Relaxed crystal structures

MnNbP2O6 (P-6c2), relaxed in r2SCAN+U+rVV10:
{"group": "P-6c2", "cell": {"a": 4.831, "c": 11.573}, "sites": [["Mn", "2a", 0, 0, 0], ["Nb", "2d", "1/3", "2/3", 0.25], ["P", "4i", "2/3", "1/3", 0.1577], ["O", "12l", 0.3684, 0.0219, 0.1165]]}

MnNbP2O6 (P-1), relaxed in r2SCAN+U+rVV10:
{"group": "P-1", "cell": {"a": 5.362, "b": 4.829, "c": 38.088, "alpha": 90.53, "beta": 86.36, "gamma": 92.6}, "sites": [["Nb", "2i", 0.1343, 0.2505, 0.0443], ["Nb", "2i", 0.6416, 0.7813, 0.0456], ["Nb", "2i", 0.4208, 0.2975, 0.1191], ["Nb", "2i", -0.0832, 0.7577, 0.1209], ["O", "2i", 0.2427, 0.0874, -0.0006], ["O", "2i", 0.8718, 0.4418, 0.0341], ["O", "2i", 0.3739, 0.5584, 0.0344], ["O", "2i", 0.4553, 0.0689, 0.0673], ["O", "2i", -0.0388, 0.9342, 0.0707], ["O", "2i", 0.1363, 0.4425, 0.096], ["O", "2i", 0.6514, 0.56, 0.0931], ["O", "2i", 0.6841, 0.0239, 0.1307], ["O", "2i", 0.1869, -0.0193, 0.1365], ["O", "2i", 0.4063, 0.5127, 0.157], ["O", "2i", 0.7875, 0.589, 0.2264], ["P", "2i", 0.8482, 0.3457, 0.1988], ["O", "2i", 0.9041, 0.5207, 0.1645], ["O", "2i", 0.6288, 0.1483, 0.1984], ["O", "2i", 0.0792, 0.2081, 0.2107], ["Mn", "2i", 0.3428, 0.8865, 0.1856], ["P", "2i", 0.5679, 0.6475, 0.2561], ["O", "2i", 0.4766, 0.3758, 0.2731], ["O", "2i", 0.7087, 0.8572, 0.2787], ["O", "2i", 0.3503, 0.77, 0.2381], ["Mn", "2i", 0.1026, 0.06, 0.2649], ["O", "2i", 0.856, 0.629, 0.3519], ["P", "2i", 0.0934, 0.5625, 0.3261], ["O", "2i", 0.2042, 0.8325, 0.3105], ["O", "2i", 0.9665, 0.3599, 0.3008], ["O", "2i", 0.2838, 0.4176, 0.3471], ["Mn", "2i", 0.5807, 0.1572, 0.3165], ["P", "2i", 0.7815, 0.8261, 0.3848], ["O", "2i", 0.6118, 0.6383, 0.4086], ["O", "2i", 0.0192, 0.9497, 0.3991], ["O", "2i", 0.6245, 0.051, 0.369], ["Mn", "2i", 0.3404, 0.2654, 0.3963], ["P", "2i", 0.2245, 0.2756, 0.465], ["P", "2i", 0.792, 0.2261, 0.4686], ["P", "2i", 0.7221, 0.7677, 0.4772], ["P", "2i", 0.2959, 0.7336, 0.4741]]}

MnNbP2O6 (P1), relaxed in r2SCAN+U+rVV10:
{"group": "P1", "cell": {"a": 5.392, "b": 4.758, "c": 38.614, "alpha": 90.05, "beta": 84.77, "gamma": 93.2}, "sites": [["Nb", "1a", 0.1343, 0.2505, 0.0443], ["Nb", "1a", 0.6448, 0.7829, 0.0453], ["Nb", "1a", 0.4007, 0.2869, 0.1182], ["Nb", "1a", 0.8932, 0.7449, 0.1206], ["Nb", "1a", 0.853, 0.7344, 0.9559], ["Nb", "1a", 0.3451, 0.2149, 0.9545], ["Nb", "1a", 0.5552, 0.7511, 0.8815], ["Nb", "1a", 0.0635, 0.2572, 0.885], ["O", "1a", 0.2427, 0.0837, 0.9999], ["O", "1a", 0.8756, 0.4422, 0.0334], ["O", "1a", 0.3794, 0.5565, 0.0339], ["O", "1a", 0.4487, 0.0628, 0.067], ["O", "1a", 0.9537, 0.9299, 0.0704], ["O", "1a", 0.1253, 0.4388, 0.0956], ["O", "1a", 0.6416, 0.5503, 0.092], ["O", "1a", 0.6677, 0.0186, 0.1291], ["O", "1a", 0.1654, 0.9675, 0.1358], ["O", "1a", 0.3904, 0.5029, 0.1557], ["O", "1a", 0.7535, 0.9086, -0.0009], ["O", "1a", 0.1299, 0.5486, 0.9635], ["O", "1a", 0.6278, 0.4203, 0.9655], ["O", "1a", 0.5402, 0.9199, 0.931], ["O", "1a", 0.0326, 0.0636, 0.9297], ["O", "1a", 0.875, 0.5612, 0.9028], ["O", "1a", 0.3796, 0.4233, 0.9053], ["O", "1a", 0.3039, 0.9589, 0.8675], ["O", "1a", 0.8207, 0.0296, 0.8662], ["O", "1a", 0.6144, 0.5095, 0.8411], ["O", "1a", 0.741, 0.5629, 0.2251], ["P", "1a", 0.8126, 0.324, 0.1977], ["O", "1a", 0.8833, 0.5075, 0.1642], ["O", "1a", 0.598, 0.1185, 0.1958], ["O", "1a", 0.0394, 0.1876, 0.2101], ["Mn", "1a", 0.2994, 0.8666, 0.1853], ["P", "1a", 0.517, 0.6212, 0.2546], ["O", "1a", 0.419, 0.3424, 0.2712], ["O", "1a", 0.6595, 0.8286, 0.2769], ["O", "1a", 0.3063, 0.7487, 0.2368], ["Mn", "1a", 0.0514, 0.0467, 0.2643], ["P", "1a", 0.0446, 0.5399, 0.3252], ["O", "1a", 0.1635, 0.8002, 0.3062], ["O", "1a", 0.8943, 0.3352, 0.3034], ["O", "1a", 0.2305, 0.3822, 0.3445], ["Mn", "1a", 0.507, 0.1126, 0.3153], ["O", "1a", 0.8495, 0.6569, 0.3538], ["P", "1a", 0.6766, 0.787, 0.3843], ["O", "1a", 0.5596, 0.5279, 0.4039], ["O", "1a", 0.8405, -0.0113, 0.4046], ["O", "1a", 0.4885, 0.95, 0.3661], ["Mn", "1a", 0.2158, 0.221, 0.396], ["P", "1a", 0.2116, 0.7112, 0.4564], ["O", "1a", 0.3303, -0.0293, 0.437], ["O", "1a", 0.051, 0.5088, 0.4356], ["O", "1a", 0.3991, 0.5499, 0.4749], ["Mn", "1a", 0.6727, 0.2789, 0.4453], ["O", "1a", 0.029, 0.8367, 0.486], ["P", "1a", 0.8457, -0.0365, 0.5155], ["O", "1a", 0.7277, 0.7071, 0.5354], ["O", "1a", 0.0015, 0.1709, 0.536], ["O", "1a", 0.6572, 0.1195, 0.4964], ["Mn", "1a", 0.3853, 0.3869, 0.5262], ["P", "1a", 0.3587, 0.8831, 0.5863], ["O", "1a", 0.4817, 0.1537, 0.5699], ["O", "1a", 0.2285, 0.6792, 0.5621], ["O", "1a", 0.5402, 0.7364, 0.6074], ["Mn", "1a", -0.1569, 0.4655, 0.5759], ["O", "1a", 0.121, 0.9639, 0.6112], ["P", "1a", 0.0327, 0.1513, 0.6441], ["O", "1a", -0.1341, -0.0518, 0.6674], ["O", "1a", 0.2594, 0.2875, 0.6591], ["O", "1a", -0.1273, 0.3697, 0.6282], ["Mn", "1a", 0.5896, 0.5856, 0.6566], ["P", "1a", 0.6028, 0.5154, 0.7251], ["P", "1a", 0.1962, 0.473, 0.7396], ["P", "1a", 0.1216, 0.01, 0.7321], ["P", "1a", 0.692, 0.0012, 0.7354], ["P", "1a", 0.1648, -0.0252, 0.789], ["P", "1a", 0.5838, 0.0063, 0.7917], ["P", "1a", 0.6639, 0.4921, 0.7995], ["P", "1a", 0.0986, 0.5093, 0.7988]]}

Nb2O5 (C2/c), no spin, relaxed in r2SCAN+U+rVV10:
{"group": "C2/c", "cell": {"a": 12.766, "b": 4.871, "c": 5.549, "beta": 105.12}, "sites": [["Nb", "8f", 0.1396, 0.2415, 0.2485], ["O", "4e", 0, 0.0999, 0.25], ["O", "8f", 0.3915, 0.0569, 0.0331], ["O", "8f", 0.2942, 0.428, 0.372]]}

MnNbP2O6 (P-1), relaxed in r2SCAN+U+rVV10:
{"group": "P-1", "cell": {"a": 5.154, "b": 4.796, "c": 40.396, "alpha": 86.65, "beta": 92.61, "gamma": 98.83}, "sites": [["Mn", "2i", 0.7518, 0.5316, 0.0236], ["Mn", "2i", 0.6222, 0.6181, 0.1005], ["Mn", "2i", 0.0193, 0.8371, 0.1654], ["Mn", "2i", 0.8845, 0.9247, 0.2429], ["Nb", "2i", 0.4139, 0.954, 0.2916], ["Nb", "2i", 0.7204, 0.6081, 0.3734], ["Nb", "2i", 0.8084, 0.4685, 0.4684], ["Nb", "2i", 0.2179, 0.0351, 0.4736], ["P", "2i", 0.3066, 0.9446, 0.0364], ["P", "2i", 0.0286, 0.1947, 0.0908], ["P", "2i", 0.6154, 0.2619, 0.1747], ["P", "2i", 0.3331, 0.4975, 0.2279], ["P", "2i", 0.9723, 0.3945, 0.3029], ["P", "2i", 0.2852, 0.0416, 0.3874], ["P", "2i", 0.2947, 0.5526, 0.4697], ["P", "2i", 0.7185, 0.9572, 0.464], ["O", "2i", 0.3962, 0.2335, 0.0197], ["O", "2i", 0.131, 0.7465, 0.0137], ["O", "2i", 0.5327, 0.8066, 0.0523], ["O", "2i", 0.1164, 0.9866, 0.0652], ["O", "2i", 0.8299, 0.3624, 0.0726], ["O", "2i", 0.8904, 0.9785, 0.1163], ["O", "2i", 0.2615, 0.386, 0.1041], ["O", "2i", 0.7594, 0.47, 0.1489], ["O", "2i", 0.378, 0.0746, 0.1619], ["O", "2i", 0.8072, 0.0898, 0.1936], ["O", "2i", 0.5322, 0.4847, 0.1991], ["O", "2i", 0.1027, 0.6338, 0.2133], ["O", "2i", 0.2613, 0.1956, 0.2416], ["O", "2i", 0.5017, 0.697, 0.2518], ["O", "2i", 0.773, 0.2227, 0.2785], ["O", "2i", 0.0333, 0.7017, 0.2867], ["O", "2i", 0.2282, 0.273, 0.3051], ["O", "2i", 0.5525, 0.8047, 0.3271], ["O", "2i", 0.8579, 0.3941, 0.3368], ["O", "2i", 0.0574, 0.884, 0.3663], ["O", "2i", 0.3954, 0.3217, 0.3691], ["O", "2i", 0.5158, 0.8669, 0.3912], ["O", "2i", 0.8104, 0.4853, 0.4138], ["O", "2i", 0.1967, 0.088, 0.421]]}

MnNbP2O6 (P1), relaxed in r2SCAN+U+rVV10:
{"group": "P1", "cell": {"a": 5.129, "b": 4.802, "c": 40.361, "alpha": 87.15, "beta": 92.36, "gamma": 98.21}, "sites": [["Mn", "1a", 0.7518, 0.5316, 0.0236], ["Mn", "1a", 0.6133, 0.6328, 0.1005], ["Mn", "1a", 0.0165, 0.8504, 0.1649], ["Mn", "1a", 0.8798, 0.9457, 0.2426], ["Mn", "1a", 0.2565, 0.478, 0.9746], ["Mn", "1a", 0.4455, 0.3877, 0.8963], ["Mn", "1a", 0.9561, 0.3213, 0.8465], ["Mn", "1a", 0.0919, 0.23, 0.7682], ["Nb", "1a", 0.4054, 0.9792, 0.2923], ["Nb", "1a", 0.7107, 0.6305, 0.3743], ["Nb", "1a", 0.0248, 0.3022, 0.4594], ["Nb", "1a", 0.335, 0.9833, 0.5438], ["Nb", "1a", 0.4215, 0.8655, 0.6385], ["Nb", "1a", 0.8406, 0.4311, 0.644], ["Nb", "1a", 0.8168, 0.9058, 0.698], ["Nb", "1a", 0.3987, 0.3656, 0.6937], ["P", "1a", 0.3049, 0.9519, 0.0362], ["P", "1a", 0.0248, 0.2068, 0.0912], ["P", "1a", 0.6118, 0.2787, 0.1752], ["P", "1a", 0.3284, 0.5194, 0.2288], ["P", "1a", 0.6962, 0.0516, 0.964], ["P", "1a", 1.008, 0.816, 0.908], ["P", "1a", 0.4082, 0.9131, 0.8364], ["P", "1a", 0.682, 0.659, 0.782], ["P", "1a", 0.9626, 0.4207, 0.3034], ["P", "1a", 0.2695, 0.0638, 0.3902], ["P", "1a", 0.5811, 0.74, 0.4752], ["P", "1a", 0.8971, 0.4247, 0.5578], ["P", "1a", 0.9086, 0.9447, 0.6377], ["P", "1a", 0.341, 0.3559, 0.6338], ["P", "1a", 0.3373, 0.8533, 0.7025], ["P", "1a", 0.8963, 0.412, 0.7083], ["O", "1a", 0.398, 0.2368, 0.0193], ["O", "1a", 0.1255, 0.7514, 0.0143], ["O", "1a", 0.5291, 0.8133, 0.0529], ["O", "1a", 0.116, 1.0039, 0.0653], ["O", "1a", 0.8243, 0.3741, 0.0733], ["O", "1a", 0.8867, 0.99, 0.1166], ["O", "1a", 0.2546, 0.3971, 0.1054], ["O", "1a", 0.7517, 0.4861, 0.1495], ["O", "1a", 0.374, 0.0902, 0.1631], ["O", "1a", 0.8076, 0.1085, 0.1938], ["O", "1a", 0.5287, 0.5005, 0.2003], ["O", "1a", 0.0973, 0.6556, 0.2141], ["O", "1a", 0.2553, 0.2216, 0.2432], ["O", "1a", 0.4967, 0.7208, 0.2526], ["O", "1a", 0.5894, 0.7862, 0.9841], ["O", "1a", 0.8853, 0.2558, 0.9846], ["O", "1a", 0.485, 0.2069, 0.9469], ["O", "1a", 0.8589, -0.0617, 0.9366], ["O", "1a", 0.2208, 0.6625, 0.9253], ["O", "1a", 0.1114, 0.0802, 0.8877], ["O", "1a", 0.8153, 0.611, 0.8886], ["O", "1a", 0.2994, 0.6313, 0.8533], ["O", "1a", 0.579, 1.1146, 0.8594], ["O", "1a", 0.1954, 1.053, 0.8175], ["O", "1a", 0.6232, 0.852, 0.8112], ["O", "1a", 0.8652, 0.4595, 0.7977], ["O", "1a", 0.8292, 0.8722, 0.7576], ["O", "1a", 0.4284, 0.5058, 0.7684], ["O", "1a", 0.7663, 0.2451, 0.2792], ["O", "1a", 0.0257, 0.7248, 0.2871], ["O", "1a", 0.2194, 0.2979, 0.3073], ["O", "1a", 0.5394, 0.8343, 0.3282], ["O", "1a", 0.8398, 0.4279, 0.3369], ["O", "1a", 0.0378, 0.9234, 0.3686], ["O", "1a", 0.3793, 0.3494, 0.3739], ["O", "1a", 0.4986, 0.8865, 0.3931], ["O", "1a", 0.8501, 0.4803, 0.41], ["O", "1a", 0.176, 0.0934, 0.4249], ["O", "1a", 0.3426, 0.6013, 0.4547], ["O", "1a", 0.6897, 1.0243, 0.4586], ["O", "1a", 0.8072, 0.5601, 0.4761], ["O", "1a", 0.1596, 0.1562, 0.4957], ["O", "1a", 0.4999, 0.767, 0.5106], ["O", "1a", 0.6631, 0.2673, 0.5381], ["O", "1a", 0.009, 0.6989, 0.5389], ["O", "1a", 0.1252, 0.2447, 0.5609], ["O", "1a", 0.4203, 0.867, 0.5847], ["O", "1a", 0.8169, 0.479, 0.5918]]}

MnNbP2O6 (P1), relaxed in r2SCAN+U+rVV10:
{"group": "P1", "cell": {"a": 5.392, "b": 4.567, "c": 10.529, "alpha": 92.19, "beta": 90.6, "gamma": 98.73}, "sites": [["Mn", "1a", 0.016, 0.721, 0.11], ["Mn", "1a", 0.8087, 0.8303, 0.4067], ["Nb", "1a", 0.3114, 0.9109, 0.6032], ["Nb", "1a", 0.6032, 0.6665, 0.9022], ["P", "1a", 0.5825, 0.1281, 0.1458], ["P", "1a", 0.2572, 0.399, 0.3564], ["P", "1a", 0.8574, 0.346, 0.6398], ["P", "1a", 0.9557, -0.0134, 0.9197], ["O", "1a", 0.6816, 0.3913, 0.0669], ["O", "1a", 0.4089, 0.8778, 0.0751], ["O", "1a", 0.7783, 1.0009, 0.2235], ["O", "1a", 0.4152, 0.2838, 0.2451], ["O", "1a", 0.1606, 0.1249, 0.4282], ["O", "1a", 0.4334, 0.6257, 0.4403], ["O", "1a", 0.0562, 0.5497, 0.2945], ["O", "1a", 0.6764, 0.1404, 0.5447], ["O", "1a", 0.9512, 0.6403, 0.5705], ["O", "1a", 0.0925, 0.2166, 0.6736], ["O", "1a", 0.4232, 0.8144, 0.755], ["O", "1a", 0.703, 0.3987, 0.7541]]}

MnNbP2O6 (P21/c), relaxed in r2SCAN+U+rVV10:
{"group": "P2_1/c", "cell": {"a": 18.938, "b": 10.357, "c": 5.211, "beta": 92.41}, "sites": [["Mn", "4e", 0.09, 0.1319, 0.36], ["Mn", "4e", 0.3224, 0.1565, 0.2652], ["Nb", "4e", 0.2055, 0.6188, 0.8788], ["Nb", "4e", 0.3956, 0.6285, 0.7601], ["P", "4e", 0.0237, 0.6524, 0.8406], ["P", "4e", 0.0246, 0.6436, 0.4191], ["P", "4e", 0.1971, 0.1072, 0.8693], ["P", "4e", 0.4275, 0.0815, 0.7597], ["O", "4e", 0.1039, 0.5908, 0.907], ["O", "4e", 0.1357, 0.181, 0.7367], ["O", "4e", 0.1758, 0.0467, 0.1276], ["O", "4e", 0.2084, 0.7329, 0.5873], ["O", "4e", 0.2195, -0.001, 0.6855], ["O", "4e", 0.2593, 0.1968, 0.9338], ["O", "4e", 0.3031, 0.5552, 0.8047], ["O", "4e", 0.3773, 0.7218, 0.4453], ["O", "4e", 0.3787, 0.1789, 0.6244], ["O", "4e", 0.4005, 0.0433, 0.0251], ["O", "4e", 0.4315, 0.5377, 0.0857], ["O", "4e", 0.4985, 0.642, 0.6974]]}
